Relaxed point defects in Ta2W2O11 (R-3m)

Each is one defect in a periodic cell, named by the atoms that it adds and removes. Nearby atoms may have rearranged, and its site needn't be the most stable one. Unless it was free, the lattice is the bulk crystal's, which may come from another functional.

One interstitial K atom (KO121Ta22W22, charge +1), relaxed in r2SCAN+rVV10:
166
Lattice="-11.2881 -3.2586 8.3271 -2.822 -11.405 -8.3271 11.2881 -9.7757 0" pbc="T T T"
W 2.778 -17.894 -6.957
W -0.022 -13.061 -6.954
O 4.274 -17.063 -6.429
O 6.956 -17.097 -6.407
O -4.193 -12.208 -6.435
O -1.494 -12.201 -6.403
O 1.457 -12.214 -6.408
O -2.872 -9.849 -6.406
O 1.369 -17.083 -6.192
O -0.014 -14.7 -6.213
Ta 2.805 -21.155 -5.093
Ta 5.608 -16.282 -5.103
Ta -2.866 -11.426 -5.107
Ta 2.832 -11.416 -5.123
Ta -0.003 -16.273 -4.855
O 7.053 -15.476 -4.163
O 1.41 -10.589 -4.164
O -0.015 -8.152 -4.239
O 1.385 -20.346 -4.099
O 4.198 -20.35 -4.084
O 5.608 -17.913 -4.109
O -4.242 -15.474 -4.096
O 4.215 -15.463 -4.088
O -2.866 -13.037 -4.088
O 2.836 -13.025 -4.085
O -4.272 -10.598 -4.131
O -1.436 -10.591 -4.149
O -1.434 -15.46 -3.966
O -0.006 -17.901 -3.922
O 1.406 -15.441 -3.944
Ta 8.501 -14.674 -3.224
Ta -0.01 -9.762 -3.202
Ta -5.657 -9.761 -3.113
Ta -0.009 -19.595 -3.027
Ta -2.89 -14.637 -3.036
Ta 2.87 -14.607 -3.023
O 2.836 -6.481 -2.115
O -4.309 -18.785 -1.885
O -8.465 -16.252 -1.902
O -9.859 -13.955 -1.87
O -7.143 -13.888 -1.902
O 7.158 -13.86 -1.915
O 0.009 -11.318 -1.895
O 5.695 -11.332 -1.921
O 1.365 -8.966 -1.916
O 4.318 -8.977 -1.922
O -1.332 -8.949 -1.884
O -2.779 -6.456 -1.917
O -1.447 -4.119 -1.903
O -0.019 -21.165 -1.77
O -1.399 -18.815 -1.75
O 1.374 -18.802 -1.755
O 4.295 -18.757 -1.796
O -2.873 -16.242 -1.78
O 2.852 -16.218 -1.764
O -1.48 -13.848 -1.79
O 1.482 -13.816 -1.75
O 4.23 -13.84 -1.759
O -5.657 -11.346 -1.827
O -4.265 -9 -1.849
O -4.227 -13.873 -1.748
W 2.845 -8.118 -1.371
W 0.046 -3.287 -1.371
W 5.741 -12.989 -1.251
W -2.802 -8.128 -1.27
W -2.878 -17.945 -1.207
W 2.832 -17.918 -1.182
W -11.304 -13.113 -1.231
W -5.729 -13.03 -1.216
W -0.017 -12.976 -1.215
O -2.996 -21.294 -0.478
O -5.708 -16.339 -0.459
O -0.032 -16.286 -0.546
O -8.44 -11.545 -0.515
O -2.674 -11.402 -0.514
O 2.858 -11.223 -0.497
O -5.514 -6.469 -0.522
O -11.313 -16.509 -0.354
O 8.426 -11.386 -0.44
O 0.217 -6.375 -0.364
O 5.423 -6.396 -0.354
K 2.827 -4.886 0
O -8.685 -18.06 0.363
O 8.504 -8.166 0.44
O 2.848 -7.928 0.355
O 0.221 -3.378 0.354
O -2.954 -17.973 0.522
O 2.855 -17.927 0.546
O -11.323 -13.215 0.496
O -5.794 -13.037 0.513
O -0.029 -12.895 0.514
O 5.815 -12.923 0.479
O -2.76 -8.098 0.46
W -0.009 -16.298 1.182
W -8.449 -11.463 1.215
W -2.735 -11.412 1.215
W 2.84 -11.328 1.229
W -5.587 -6.495 1.207
W -2.917 -21.226 1.251
W -5.664 -16.311 1.271
W 8.432 -11.39 1.292
W 0.036 -6.48 1.359
O -1.403 -20.378 1.757
O -0.029 -17.999 1.76
O -1.473 -15.462 1.799
O -4.201 -15.441 1.85
O 1.448 -15.416 1.755
O -2.807 -13.097 1.823
O 2.842 -13.054 1.762
O -9.946 -10.623 1.752
O -6.985 -10.591 1.789
O -4.235 -10.569 1.752
O -5.587 -8.199 1.781
O -7.066 -5.63 1.754
O -5.686 -17.984 1.915
O -7.132 -15.488 1.888
O -8.475 -13.122 1.894
O -1.321 -10.552 1.899
O 1.394 -10.488 1.871
O 4.282 -10.504 1.89
O 0 -8.188 1.895
O 5.652 -8.191 1.919
O -4.156 -5.651 1.88
O -1.454 -5.64 1.889
O -2.793 -3.298 1.907
O 6.998 -10.533 1.954
O 1.451 -5.684 2.128
Ta 2.831 -14.62 3.025
Ta -11.336 -9.831 3.023
Ta -5.576 -9.804 3.036
Ta -2.809 -14.678 3.113
Ta 0.036 -9.755 3.197
Ta -2.812 -4.872 3.197
O -9.875 -8.993 3.944
O -8.46 -6.535 3.927
O -7.034 -8.978 3.964
O -1.398 -18.751 4.082
O -2.789 -16.3 4.113
O -1.377 -13.863 4.085
O 1.437 -13.865 4.093
O -4.195 -13.841 4.128
O -5.602 -11.403 4.087
O 0.057 -11.404 4.149
O -4.225 -8.971 4.1
O -7.063 -4.094 4.099
O -7.031 -13.846 4.152
O 5.587 -11.401 4.182
O -1.399 -8.964 4.168
O 1.419 -8.936 4.223
O -2.827 -6.518 4.162
O -4.245 -4.066 4.154
Ta -8.463 -8.165 4.856
Ta 0.018 -13.059 5.092
Ta -5.599 -13.013 5.108
Ta -2.831 -8.163 5.129
Ta -5.679 -3.278 5.127
O -9.83 -7.358 6.196
O -7.089 -7.352 6.197
O -0.004 -14.62 6.404
O -1.35 -12.279 6.378
O 1.364 -12.308 6.436
O -4.269 -12.23 6.432
O -2.844 -9.737 6.419
O -4.186 -7.395 6.442
W -2.785 -11.42 7.035
W -5.677 -6.554 6.966
